Relaxed surfaces of N3Hf4O2 (R-3m)

Miller indices refer to the conventional cell with roughly a = 3.2 Å, c = 35.5 Å. A slab's termination, or an adsorbate's site, needn't be the most stable one. Unless it was free, the lattice is the bulk crystal's, which may come from another functional.

A (0001) slab (4 Hf, 3 N and 2 O atoms), relaxed in r2SCAN:
9
Lattice="3.2205 0 0 -1.6102 2.789 0 0 0 24.758" pbc="T T F"
O 0 0 7.488
Hf 0 1.859 8.452
N 1.61 0.93 9.731
Hf 0 0 11.097
N 0 1.859 12.379
Hf 1.61 0.93 13.661
N 0 0 15.027
Hf 0 1.859 16.306
O 1.61 0.93 17.27

A (0001) slab with H added as an adsorbate (1 H, 12 Hf, 9 N and 6 O atoms), relaxed in r2SCAN with the first 18 atoms held:
28
Lattice="0 5.578 0 -4.8307 2.789 0 0 0 24.758" pbc="T T F"
O 0 0 6.238
O -1.61 2.789 6.238
O -3.22 5.578 6.238
Hf -3.22 1.859 7.202
Hf 0 1.859 7.202
Hf -1.61 4.648 7.202
N -1.61 0.93 8.481
N -3.22 3.719 8.481
N 0 3.719 8.481
Hf 0 0 9.847
Hf -1.61 2.789 9.847
Hf -3.22 5.578 9.847
N -3.22 1.859 11.129
N 0 1.859 11.129
N -1.61 4.648 11.129
Hf -1.61 0.93 12.411
Hf -3.22 3.719 12.411
Hf 0 3.719 12.411
N -1.666 2.821 13.728
N 0 5.514 13.728
N -3.165 5.61 13.728
Hf -3.22 1.859 14.933
Hf -1.61 4.648 14.933
O -3.164 3.686 16.116
O 0 3.783 16.116
O -1.666 6.475 16.116
Hf 0 1.859 16.562
H 0 1.859 18.379

A (0001) slab with H added as an adsorbate (1 H, 12 Hf, 9 N and 6 O atoms), relaxed in r2SCAN with the first 18 atoms held:
28
Lattice="0 5.578 0 -4.8307 2.789 0 0 0 24.758" pbc="T T F"
O 0 0 6.238
O -1.61 2.789 6.238
O -3.22 5.578 6.238
Hf -3.22 1.859 7.202
Hf 0 1.859 7.202
Hf -1.61 4.648 7.202
N -1.61 0.93 8.481
N -3.22 3.719 8.481
N 0 3.719 8.481
Hf 0 0 9.847
Hf -1.61 2.789 9.847
Hf -3.22 5.578 9.847
N -3.22 1.859 11.129
N 0 1.859 11.129
N -1.61 4.648 11.129
Hf -1.61 0.93 12.411
Hf -3.22 3.719 12.411
Hf 0 3.719 12.411
N 0 0 13.674
N -1.61 2.789 13.803
N -3.22 5.578 13.803
Hf 0 1.753 15.157
Hf -3.312 1.912 15.157
Hf -1.518 4.701 15.157
H 0 0 15.972
O -1.78 1.028 16.059
O 0 3.522 16.059
O -3.05 3.817 16.059

A (0001) slab (12 Hf, 9 N and 6 O atoms), relaxed in r2SCAN with the first 18 atoms held:
27
Lattice="0 5.578 0 -4.8307 2.789 0 0 0 24.758" pbc="T T F"
O 0 0 6.238
O -1.61 2.789 6.238
O -3.22 5.578 6.238
Hf -3.22 1.859 7.202
Hf 0 1.859 7.202
Hf -1.61 4.648 7.202
N -1.61 0.93 8.481
N -3.22 3.719 8.481
N 0 3.719 8.481
Hf 0 0 9.847
Hf -1.61 2.789 9.847
Hf -3.22 5.578 9.847
N -3.22 1.859 11.129
N 0 1.859 11.129
N -1.61 4.648 11.129
Hf -1.61 0.93 12.411
Hf -3.22 3.719 12.411
Hf 0 3.719 12.411
N 0 0.001 13.787
N -1.61 2.789 13.787
N -3.221 5.578 13.787
Hf -3.22 1.859 15.061
Hf 0 1.859 15.062
Hf -1.61 4.648 15.061
O -1.611 0.929 16.023
O -3.22 3.719 16.023
O 0 3.719 16.023
